Relaxed point defects in Li3In17N18 (Pm)

Each is one defect in a periodic cell, named by the atoms that it adds and removes. Nearby atoms may have rearranged, and its site needn't be the most stable one. Unless it was free, the lattice is the bulk crystal's, which may come from another functional.

One interstitial Cu atom (CuIn68Li12N72), relaxed in r2SCAN with the lattice free:
153
Lattice="-12.2996 -0.0015 0.0357 30.7477 -10.6962 -0.0928 18.3689 0.0079 17.1451" pbc="T T T"
In 26.91 -10.684 1.327
In 20.719 -10.686 1.454
In 17.554 -8.862 1.525
In 23.709 -8.766 1.525
In 14.494 -7.133 1.57
In 20.663 -7.128 1.577
In 5.262 -5.403 1.631
In 8.354 -3.559 1.571
In 2.229 -3.544 1.63
In 5.271 -1.887 1.589
In -0.865 -1.84 1.552
In 11.427 -5.304 1.66
N 24.721 -10.671 2.032
N 27.827 -8.912 2.212
N 0.186 -0.004 2.157
N 21.682 -8.922 2.306
N 18.621 -7.154 2.323
N 12.463 -7.073 2.324
N 15.514 -5.351 2.281
N 9.363 -5.326 2.317
N 6.304 -3.628 2.285
N -2.899 -1.779 2.251
N 12.49 -3.533 2.351
N 3.247 -1.75 2.38
Cu 25.729 -10.65 3.615
Li 23.432 -10.635 3.696
Li 31.259 -9.628 3.727
Li 0.606 -1.135 3.804
In 27.859 -8.933 4.416
In 15.429 -5.385 4.45
In 6.154 -3.605 4.419
In 9.578 -1.759 4.375
In 21.55 -8.856 4.517
In 24.669 -7.244 4.453
In 18.503 -7.061 4.505
In 9.29 -5.282 4.488
In 12.41 -3.686 4.534
In 3.194 -1.79 4.596
N 23.591 -8.979 5.13
N 29.901 -8.92 5.087
N 14.442 -7.18 5.145
N 1.975 0.002 5.072
N 20.56 -7.048 5.158
N 11.345 -5.422 5.176
N 17.467 -5.318 5.171
N 14.473 -3.589 5.175
N 8.258 -3.432 5.154
N -0.762 -1.811 5.188
N 5.303 -1.697 5.184
N -3.934 -0.072 5.235
Li 7.284 -1.693 5.496
Li 24.589 -10.513 5.708
Li -0.06 -0.008 5.712
In 32.889 -10.678 7.199
In 23.587 -8.807 7.325
In 29.806 -8.809 7.269
In 20.562 -7.088 7.328
In 26.728 -7.106 7.279
In 11.357 -5.357 7.348
In 17.491 -5.312 7.344
In 14.426 -3.579 7.347
In 11.35 -1.865 7.333
In 26.833 -10.645 7.366
In 8.297 -3.587 7.363
In 5.157 -1.819 7.396
N 30.797 -10.687 7.84
N 36.986 -10.662 7.812
N 33.851 -8.893 7.948
N 27.779 -8.852 7.988
N 18.53 -7.072 8.031
N 24.693 -7.107 8.01
N 15.453 -5.343 8.039
N 21.617 -5.337 8.022
N 12.388 -3.596 8.049
N 18.545 -3.553 8.018
N 3.118 -1.768 8.028
N 9.308 -1.792 8.025
In 36.982 -10.673 10.041
In 30.823 -10.681 10.052
In 33.886 -8.89 10.122
In 27.769 -8.869 10.159
In 24.692 -7.107 10.183
In 30.836 -7.099 10.168
In 15.461 -5.334 10.215
In 21.617 -5.334 10.204
In 12.388 -3.566 10.222
In 18.542 -3.556 10.198
In 9.315 -1.787 10.203
In 15.441 -1.772 10.175
N 39.041 -10.676 10.713
N 32.871 -10.682 10.752
N 29.827 -8.904 10.797
N 35.956 -8.905 10.752
N 5.213 -1.754 10.837
N 11.373 -1.761 10.845
N 20.588 -7.112 10.873
N 26.739 -7.109 10.865
N 17.515 -5.326 10.898
N 23.667 -5.337 10.887
N 14.441 -3.551 10.889
N 20.592 -3.551 10.874
In 32.882 -10.681 12.923
In 39.047 -10.679 12.892
In 35.956 -8.934 12.93
In 29.81 -8.934 12.972
In 26.747 -7.113 13.042
In 32.891 -7.11 13.016
In 11.361 -1.73 13.022
In 17.51 -1.73 12.984
In 17.527 -5.329 13.073
In 23.677 -5.336 13.062
In 14.444 -3.553 13.07
In 20.599 -3.548 13.053
N 37.026 -10.681 13.628
N 43.168 -10.68 13.644
N 33.911 -8.906 13.644
N 40.06 -8.908 13.646
N 24.689 -7.153 13.733
N 30.835 -7.141 13.721
N 21.617 -5.332 13.738
N 27.771 -5.331 13.724
N 18.541 -3.515 13.749
N 24.686 -3.52 13.737
N 9.312 -1.755 13.736
N 15.465 -1.758 13.697
Li 37.481 -9.579 15.208
Li 43.632 -9.57 15.221
Li 12.882 -1.087 15.318
Li 19.044 -1.093 15.259
In 34.025 -8.931 15.826
In 40.162 -8.943 15.837
In 36.978 -7.07 15.89
In 30.813 -7.049 15.914
In 21.583 -5.333 15.911
In 27.743 -5.333 15.897
In 18.531 -3.605 15.944
In 24.663 -3.609 15.93
In 15.579 -1.731 15.878
In 21.72 -1.716 15.891
N 45.074 -10.679 16.328
N 38.926 -10.681 16.399
N 36.05 -8.916 16.51
N 42.189 -8.892 16.515
N 32.899 -7.149 16.536
N 26.751 -3.514 16.544
N 17.61 -1.751 16.545
N 26.758 -7.145 16.578
N 23.632 -5.348 16.616
N 29.785 -5.318 16.63
N 20.612 -3.513 16.595
N 11.445 -1.765 16.612
Li 36.87 -10.68 17.057
Li 42.939 -10.671 17.067
